Relaxed structures from a DFT study of cleavage through a sheet of Sn on Cu sites in the (111) plane of Cu (Fm-3m); 4.52 Sn per nm² or 1 per 4 primitive cells of the plane, neutral cell, cut between atomic planes 2.06 Å apart

They can include metastable forms, forms that only their symmetry keeps from distorting, and reference structures, such as a clean host or a free molecule. Many lattices were held, and may come from another functional. Learned potentials proposed many of the starting structures, and made any amorphous part.

A slab (27 Cu and 1 Sn atoms), relaxed in r2SCAN with the first 4 atoms held:
28
Lattice="5.0534 0 0 2.5267 4.3764 0 0 0 24.9" pbc="T T F"
Cu 1.263 0.728 12.439
Cu 3.79 0.728 12.439
Cu 2.527 2.916 12.439
Cu 5.053 2.916 12.439
Cu 1.263 0.728 6.295
Cu 3.79 0.728 6.294
Cu 2.527 2.916 6.294
Cu 5.053 2.916 6.294
Cu 2.527 1.457 8.334
Cu 5.053 1.457 8.334
Cu 3.79 3.645 8.334
Cu 6.317 3.645 8.336
Cu 1.263 2.185 10.387
Cu 3.79 2.187 10.387
Cu 2.528 4.375 10.387
Cu 5.052 4.375 10.387
Cu 2.525 1.456 14.501
Cu 5.055 1.456 14.501
Cu 3.79 3.647 14.501
Cu 6.317 3.645 14.509
Cu 3.79 2.187 16.545
Cu 0.009 0.003 16.565
Cu 2.518 0.003 16.565
Cu 1.263 2.177 16.565
Cu 3.79 0.728 18.602
Cu 2.527 2.916 18.602
Cu 5.053 2.916 18.602
Sn 1.263 0.728 19.25

A periodic cell of the crystal with a sheet of the guest (Cu27Sn), relaxed in r2SCAN with its height free:
{"group": "R-3m", "cell": {"a": 5.053, "c": 44.166}, "sites": [["Cu", "6c", 0, 0, 0.1432], ["Cu", "6c", 0, 0, 0.2842], ["Cu", "6c", 0, 0, 0.4304], ["Cu", "9e", 0, 0.5, 0], ["Cu", "18h", 0.0004, 0.5002, 0.8566], ["Cu", "18h", 0.0009, 0.5004, 0.4299], ["Cu", "18h", 0.0057, 0.5029, 0.2829], ["Sn", "3a", 0, 0, 0]]}
